Relaxed structures: amorphous Co50B35Ni15

A learned potential made each cell by melting and quenching, and DFT then relaxed it at 0 K.

A cell of the glass, with its volume free (B35Co49Ni15), relaxed in r2SCAN:
99
Lattice="9.5422 0 0 0 9.5422 0 0 0 9.5422" pbc="T T T"
Co 5.978 0.208 0.233
Co 1.33 1.272 0.41
Co 7.102 2.413 0.647
Co 5.324 4.263 0.555
Co 8.549 7.664 0.585
B 4.888 2.115 0.765
B 2.288 7.142 0.807
Co 3.191 5.351 0.854
B 8.78 3.863 1.033
B 5.163 6.172 1.104
B 9.09 2.01 1.185
B 0.18 9.322 1.233
Ni 0.781 5.781 1.435
B 4.423 9.097 1.496
Co 1.242 3.349 1.622
Co 7.416 5.319 1.656
Co 6.315 7.752 1.691
Co 7.864 0.392 1.796
Co 2.066 8.891 1.897
Co 3.176 1.417 1.996
B 6.222 3.498 2.18
Co 3.877 7.249 2.207
Ni 5.732 1.334 2.373
Co 4.063 3.417 2.49
B 9.143 4.598 2.622
B 1.926 6.935 2.66
Co 0.594 1.216 2.884
Co 8.088 2.818 2.896
Co 5.332 5.372 2.941
Ni 9.227 8.323 2.91
B 7.561 6.991 3.143
Ni 2.467 5.03 3.182
B 2.134 2.575 3.411
Ni 4.203 9.228 3.543
B 8.307 0.785 3.616
B 2.349 0.647 3.706
Ni 0.272 6.197 3.706
Ni 6.852 8.934 3.782
Co 5.932 3.191 4.11
Co 0.546 3.716 4.133
Ni 7.679 5.135 4.077
B 3.494 6.676 4.117
Co 1.932 8.193 4.241
B 5.539 1.144 4.267
Co 3.778 1.982 4.601
B 9.133 1.993 4.71
Co 5.553 6.972 4.653
B 2.431 3.588 4.897
Co 4.1 4.738 4.949
Ni 8.144 7.281 5.125
Ni 9.341 9.451 5.063
Co 7.236 1.39 5.216
B 6.065 5.088 5.227
B 2.973 0.048 5.256
Co 1.523 1.692 5.359
Co 1.961 5.954 5.365
B 0.56 7.522 5.508
B 9.285 5.296 5.554
Co 5.306 9.362 5.698
Co 8.242 3.491 5.79
B 7.365 8.982 5.81
B 5.265 1.8 6.036
Ni 3.667 7.674 6.024
Co 5.982 3.544 6.424
Ni 1.128 3.92 6.495
Co 7.446 5.613 6.687
Co 1.634 8.809 6.684
Co 3.577 0.892 6.917
Co 9.057 1.568 6.87
Co 3.563 3.333 6.877
B 2.716 5.191 6.982
Co 4.854 5.726 7.041
Co 6.23 7.673 7.058
Co 0.36 6.405 7.202
Co 8.788 8.566 7.252
B 8.987 4.492 7.405
Co 6.805 0.437 7.462
Co 1.786 2.005 7.831
B 3.241 8.614 7.939
B 4.963 9.305 7.916
B 0.638 0.413 7.983
B 7.484 2.128 8.095
B 5.158 4.106 8.128
B 8.102 6.975 8.119
Co 2.715 6.713 8.232
Co 5.326 2.119 8.336
Ni 7.125 3.993 8.442
B 3.624 4.833 8.51
Co 1.541 4.57 8.78
B 7.196 8.407 8.793
Co 9.306 2.935 8.86
Ni 8.563 0.567 9.129
Co 6.512 6.32 9.132
Co 1.303 8.507 9.134
Co 8.832 5.387 9.167
B 0.924 6.56 9.176
Co 4.602 7.728 9.288
Co 3.573 0.482 9.374
Ni 3.257 2.98 9.527

A cell of the glass, with its volume free (B35Co51Ni15), relaxed in r2SCAN:
101
Lattice="9.6259 0 0 0 9.6259 0 0 0 9.6259" pbc="T T T"
Ni 9.558 5.892 0.125
Co 4.088 7.252 0.107
Co 4.737 1.276 0.435
Co 2.839 2.861 0.358
Ni 5.972 8.699 0.449
Co 2.811 9.255 0.449
B 6.75 0.914 0.572
B 4.942 3.248 0.635
B 1.763 4.851 0.727
Co 3.892 5.001 0.763
Co 7.738 4.346 0.949
Co 8.503 1.694 0.958
B 0.338 0.132 1.218
Co 1.933 6.88 1.34
B 7.459 7.785 1.316
Co 0.652 3.358 1.597
B 8.059 6.192 1.576
Co 5.943 6.337 1.609
Co 9.409 7.867 1.726
B 4.681 8.19 1.795
B 5.671 4.306 1.917
Co 2.279 1.246 2.049
Co 6.444 2.407 2.124
B 3.933 6.605 2.14
Co 7.447 9.583 2.366
Co 4.106 2.938 2.488
B 8.332 2.934 2.523
Co 4.995 0.406 2.606
Co 9.582 5.409 2.637
Co 2.423 4.932 2.705
B 1.07 9.065 2.738
Co 0.07 1.374 2.919
Ni 3.003 8.513 2.886
Co 7.225 4.727 3.217
Ni 7.66 7.218 3.324
Co 4.823 5.282 3.562
B 3.252 6.666 3.748
Ni 5.235 7.819 3.742
B 3.35 1.628 3.845
B 5.718 3.472 3.843
Co 1.101 7.097 3.866
Co 1.865 3.026 3.968
Co 9.118 9.04 4.135
Co 9.19 3.448 4.16
Co 7.569 1.571 4.35
B 6.109 9.579 4.336
B 3.856 3.514 4.389
B 3.953 9.602 4.368
Ni 1.8 0.468 4.46
B 0.938 4.983 4.497
B 6.518 6.13 4.628
Co 5.149 1.784 4.7
B 9.615 1.42 4.916
Co 2.85 5.227 5.025
Co 8.715 5.841 5.03
Ni 2.934 7.935 5.289
Co 7.363 4.059 5.468
B 9.093 7.682 5.541
Co 6.999 8.057 5.618
Co 4.847 6.594 5.743
B 6.446 0.672 5.925
Ni 5.018 4.12 5.928
Ni 3.161 2.297 5.983
B 8.716 2.503 6.059
Co 4.71 9.362 6.184
B 2.652 0.122 6.326
Ni 0.524 3.989 6.292
Co 1.188 6.417 6.289
Ni 8.373 0.305 6.356
Co 0.872 8.747 6.383
Ni 0.994 1.577 6.707
B 4.964 1.652 6.751
Co 6.725 2.483 6.848
Co 6.834 5.959 6.78
B 3.161 6.38 6.795
Ni 2.762 4.404 7.188
Co 8.845 7.159 7.504
Co 5.474 7.731 7.727
Co 3.01 8.176 7.71
B 6.235 4.275 7.759
B 0.43 5.437 7.764
B 7.29 8.337 7.793
B 1.715 0.023 7.989
B 9.588 0.082 7.952
Co 3.415 0.998 8.031
B 2.3 2.653 7.975
Co 8.278 4.456 8
Ni 6.243 0.453 8.082
Ni 8.667 1.891 8.092
Co 4.676 5.602 8.074
Co 4.56 3.13 8.183
Co 2.179 6.118 8.699
Co 1.001 3.853 8.79
B 4.469 9.123 8.771
Co 7.103 6.479 9.145
Co 6.689 2.745 9.228
Co 0.864 8.222 9.157
Co 1.066 1.331 9.39
Co 8.29 9.132 9.447
B 8.972 3.214 9.482
B 5.834 4.7 9.582

A cell of the glass, with its volume free (B35Co49Ni15), relaxed in r2SCAN:
99
Lattice="9.5589 0 0 0 9.5589 0 0 0 9.5589" pbc="T T T"
Co 8.576 6.721 0.001
Co 5.481 1.139 0.187
B 1.288 4.107 0.3
Ni 1.305 6.222 0.265
Ni 6.021 7.181 0.304
B 9.294 0.442 0.481
B 7.525 5.104 0.528
Co 9.364 2.583 0.559
B 2.12 8.018 0.629
Co 1.793 0.603 0.724
Co 5.446 4.886 0.823
Co 7.631 8.848 0.927
B 5.792 2.906 1.091
Ni 3.603 6.681 1.162
Co 3.622 2.816 1.304
Co 7.458 1.531 1.537
B 2.441 4.903 1.513
Co 0.225 8.087 1.542
B 3.779 0.685 1.601
Co 9.307 4.87 1.594
Ni 5.317 8.806 1.92
Co 7.539 6.571 2.044
Co 1.437 3.338 2.329
Co 7.211 3.909 2.315
Ni 0.014 0.854 2.505
B 5.09 3.715 2.47
Co 2.462 8.694 2.527
B 9.017 2.905 2.595
Co 5.376 1.638 2.673
Co 1.643 6.231 2.829
B 9.262 6.438 2.975
B 6.151 7.501 3.168
B 4.146 0.026 3.308
Ni 2.755 1.555 3.319
Co 3.447 4.504 3.262
Co 5.707 5.583 3.293
Co 7.544 8.971 3.302
Co 4.04 7.198 3.536
Co 7.664 2.048 3.93
Co 0.412 8.218 3.956
B 1.288 0.467 4.108
Ni 9.179 4.516 4.097
B 2.111 3.385 4.263
Co 5.579 3.428 4.342
B 7.209 4.611 4.349
Co 0.492 2.26 4.444
Co 7.797 6.607 4.39
B 8.995 0.447 4.493
B 2.15 7.163 4.497
B 0.433 6.339 4.676
B 4.259 5.467 4.846
Ni 4.914 0.889 4.949
Co 2.885 9.087 4.883
B 6.987 0.364 5.002
Co 5.861 8.099 5.089
B 3.611 3.757 5.235
Co 2.081 5.203 5.248
B 6.495 1.979 5.631
Co 8.273 8.526 5.748
Co 2.536 2.014 5.761
Co 6.077 5.53 5.763
Co 3.648 7.069 5.925
Co 0.897 0.16 6.102
Ni 7.603 3.719 6.238
Co 8.359 1.422 6.283
Co 1.232 7.378 6.346
B 4.405 8.946 6.309
Co 4.858 2.796 6.442
B 7.058 7.054 6.446
Co 8.842 5.864 6.47
Ni 0.537 3.273 6.604
Co 6.201 0.239 6.96
B 2.925 3.571 7.004
B 2.678 8.811 6.989
Ni 4.206 5.099 7.125
B 8.898 9.388 7.409
Co 3.876 0.925 7.465
B 6.666 2.252 7.457
B 5.991 4.034 7.478
Co 5.311 7.538 7.543
Ni 1.665 5.099 7.585
B 8.571 2.726 7.927
B 0.368 6.589 8.019
Co 7.677 8.051 8.044
Co 6.847 5.651 8.129
Ni 0.403 1.262 8.189
Co 2.869 7.082 8.214
B 2.208 0.419 8.306
Ni 2.173 2.684 8.598
Co 9.166 4.54 8.632
Co 0.785 8.461 8.639
Co 7.678 0.939 8.73
Co 4.64 3.059 8.709
B 4.616 6.174 8.919
B 6.116 8.962 8.933
Co 7.034 3.338 9.162
Co 3.215 4.747 9.288
B 3.46 1.331 9.4
Ni 3.894 8.869 9.455

A cell of the glass, with its volume free (B35Co51Ni15), relaxed in r2SCAN:
101
Lattice="9.6466 0 0 0 9.6466 0 0 0 9.6466" pbc="T T T"
Co 8.286 8.419 0.057
Co 5.706 4.995 0.188
Co 5.702 7.432 0.177
Co 0.786 3.167 0.276
B 0.524 7.742 0.314
Co 1.727 0.966 0.358
B 5.393 2.558 0.42
Co 6.51 0.428 0.475
Co 0.919 5.564 0.633
Co 8.808 1.245 0.733
Co 7.833 5.918 0.829
Co 3.222 2.861 1.083
B 4.087 6.82 1.224
B 3.222 0.229 1.394
B 6.845 2.186 1.5
Ni 2.176 7.479 1.499
Ni 8.471 3.538 1.83
Co 3.25 5.082 1.813
B 0.643 1.94 1.874
B 8.354 9.254 1.866
Co 9.277 7.273 2.003
Co 4.865 1.342 2.06
Co 4.507 8.576 2.068
Ni 0.684 9.448 2.101
Ni 5.685 3.706 2.233
Co 5.601 6.124 2.293
Ni 6.9 8.116 2.408
Co 1.267 3.748 2.529
B 7.28 5.03 2.627
B 1.377 5.841 2.555
Co 2.382 1.34 2.882
Co 7.494 1.106 2.997
B 2.546 8.87 2.968
Co 3.532 6.911 3.391
Co 9.078 5.364 3.474
B 4.395 5.032 3.555
B 5.718 2.125 3.657
Co 3.784 3.098 3.654
Co 8.699 8.782 3.843
Ni 0.028 2.056 3.859
Co 1.113 7.388 3.85
B 5.429 7.473 3.883
B 4.192 1.101 4.068
Ni 7.276 3.421 4.061
Ni 5.751 9.562 4.051
Co 2.25 5.032 4.248
B 1.902 2.91 4.315
B 0.353 3.954 4.367
Co 1.284 0.04 4.5
Co 6.7 5.801 4.483
B 5.318 3.922 4.65
B 8.682 6.947 4.646
B 7.064 7.852 4.569
Co 3.478 8.748 4.869
B 9.07 0.564 5.1
B 2.517 6.854 5.184
Co 4.354 5.861 5.423
Co 2.854 1.502 5.549
Co 5.379 1.905 5.605
Co 0.542 6.008 5.836
Co 7.983 2.07 5.904
Co 8.447 4.488 5.9
Ni 5.494 7.869 5.9
Ni 7.45 9.39 5.893
Ni 1.193 3.584 6.051
Ni 3.636 3.67 6.124
Co 0.122 8.319 6.063
B 2.467 5.399 6.215
B 2.074 9.304 6.412
Co 6.053 4.184 6.472
Co 7.747 6.855 6.478
Co 0.652 1.188 6.583
Co 2.724 7.379 7.087
Ni 4.11 9.605 7.119
B 4.016 2.027 7.256
B 3.835 5.252 7.337
B 7.357 3.073 7.464
B 8.484 8.404 7.64
Co 5.596 6.176 7.677
Co 9.31 3.21 7.814
Co 5.985 1.612 7.875
Co 6.501 8.71 7.93
B 2.336 0.607 8.016
Ni 1.643 5.078 7.965
B 4.56 7.832 8.029
Co 8.265 0.819 8.063
Co 2.186 2.604 8.09
Co 7.651 5.021 8.124
Co 9.39 6.651 8.337
Co 0.819 8.92 8.284
Co 4.335 3.664 8.542
B 0.469 1.484 8.583
B 7.359 6.98 8.576
B 1.718 7.048 8.896
B 5.023 9.251 9.042
Co 4.037 1.263 9.247
Co 3.519 6.117 9.151
Co 3.142 8.631 9.308
Ni 7.286 3.048 9.434
B 8.989 4.47 9.533
B 2.508 4.307 9.593
